Relaxed structures from a DFT study of the aqueous cleavage of the Si-Si bond of Si(OH)3-SiH3 (a cluster model of silicon) by HF with H3O⁺; 3 further explicit waters, its parts already together

They can include metastable forms and fragments. Learned potentials proposed many of the starting structures.

The reactants' complex (1 F, 16 H, 7 O and 2 Si atoms, charge +1, singlet), relaxed in B3LYP-D4 in a continuum of water:
26
pbc="F F F"
O -1.149 -0.284 2.096
Si -1.037 0.592 0.702
O -1.553 -0.407 -0.517
O 0.573 0.793 0.393
Si -2.21 2.618 0.773
F 1.76 -2.397 -1.613
O 2.059 -1.414 0.616
O 0.488 -2.57 2.269
O 0.173 -0.894 -2.522
O 1.274 1.517 -2.13
H -1.158 0.172 2.953
H -2.489 -0.653 -0.594
H 0.848 1.173 -0.483
H -3.669 2.353 0.841
H -1.794 3.399 1.966
H -1.904 3.392 -0.457
H 1.502 -1.951 1.297
H 0.92 -1.62 -2.115
H 1.587 -0.53 0.545
H 1.96 -1.869 -0.318
H 0.848 -2.698 3.161
H -0.166 -1.839 2.348
H 0.617 0.002 -2.533
H -0.546 -0.801 -1.837
H 0.844 2.288 -2.537
H 2.223 1.626 -2.304

The products' complex (1 F, 16 H, 7 O and 2 Si atoms, charge +1, singlet), relaxed in B3LYP-D4 in a continuum of water:
26
pbc="F F F"
O 1.796 -0.209 0.444
Si 1.995 -0.555 -1.133
O 1.557 0.758 -1.982
O 1.263 -1.939 -1.528
Si -1.698 1.31 -1.408
F 3.552 -0.843 -1.414
O -1.126 0.715 2.552
O -1.097 -2.643 -0.302
O 0.974 2.126 1.383
O -0.084 -1.454 1.796
H 1.576 0.72 0.748
H -1.268 -3.597 -0.241
H 0.727 2.769 0.697
H -3.144 1.505 -1.126
H -0.946 2.481 -0.897
H -1.239 0.079 -0.729
H 0.724 -1.068 1.331
H -1.982 0.941 2.154
H -0.616 -0.611 2.109
H -0.473 1.343 2.161
H -1.903 -2.253 -0.679
H 0.381 -2.177 -1.152
H 1.578 2.601 1.976
H -1.505 1.185 -2.873
H -0.596 -1.928 1.064
H 1.556 0.744 -2.951

An intermediate (1 F, 16 H, 7 O and 2 Si atoms, charge +1, singlet), relaxed in B3LYP-D4 in a continuum of water:
26
pbc="F F F"
O -0.585 -0.572 -1.329
Si -0.936 0.992 -0.701
O -1.344 0.318 0.871
O 0.385 1.784 0.031
Si -3.015 2.03 -1.084
F -0.438 1.666 -2.252
O 2.122 0.484 1.398
O 3.26 -1.057 -0.311
O 0.313 -1.2 2.182
O 0.536 -2.379 -0.066
H -0.293 -0.568 -2.255
H 0.467 -2.086 0.915
H 0.874 2.344 -0.591
H -2.854 3.511 -1.022
H -3.549 1.711 -2.438
H -4.071 1.667 -0.096
H 2.557 -1.702 -0.51
H 1.446 1.054 0.87
H 2.627 -0.082 0.702
H 1.542 -0.177 1.895
H -2.22 -0.094 0.904
H 3.464 -0.632 -1.16
H -0.417 -0.606 1.812
H 0.028 -1.547 3.042
H 0.081 -3.235 -0.171
H 0.016 -1.624 -0.635

An intermediate (1 F, 16 H, 7 O and 2 Si atoms, charge +1, singlet), relaxed in B3LYP-D4 in a continuum of water:
26
pbc="F F F"
O -1.25 0.194 -2.421
Si -1.011 1.156 -1.082
O -0.859 -0.543 -0.148
O 0.595 1.449 -0.639
Si -2.752 1.802 0.351
F -1.12 2.625 -1.955
O 1.969 0.398 1.251
O 2.984 -1.686 0.24
O -0.177 -0.491 2.493
O 0.78 -2.342 -1.264
H -1.379 0.693 -3.241
H -0.149 -1.338 2.968
H 0.944 2.301 -0.946
H -2.502 3.176 0.867
H -4.028 1.839 -0.416
H -2.95 0.903 1.518
H 2.272 -1.998 -0.37
H 1.458 0.844 0.483
H 2.434 -0.443 0.846
H 1.249 0.06 1.864
H -0.263 -1.232 -0.561
H 3.756 -1.511 -0.321
H -0.678 -0.54 0.827
H -0.664 0.121 3.069
H 0.476 -3.262 -1.193
H 0.862 -2.175 -2.218

An intermediate (1 F, 16 H, 7 O and 2 Si atoms, charge +1, singlet), relaxed in B3LYP-D4 in a continuum of water:
26
pbc="F F F"
O -2.499 0.622 -1.491
Si -2.161 -0.352 -0.271
O -1.335 0.4 0.923
O -1.254 -1.675 -0.642
Si -0.124 2.235 -2.901
F -3.558 -0.881 0.319
O 0.928 1.594 0.411
O 2.563 -0.416 0.265
O -0.391 -1.131 2.95
O 0.788 -2.234 0.908
H 0.408 -1.896 1.787
H 0.021 1.178 0.612
H -1.528 -2.299 -1.333
H 0.834 1.648 -3.924
H 0.965 2.666 -1.897
H -0.303 3.61 -3.522
H 0.165 -0.678 3.607
H -1.083 -0.115 1.737
H 0.871 2.016 -0.493
H 1.605 0.833 0.347
H 3.322 -0.362 0.873
H 2.944 -0.527 -0.624
H -1.733 1.134 -1.989
H -1.012 -1.678 3.459
H 0.042 -2.106 0.239
H 1.526 -1.588 0.65
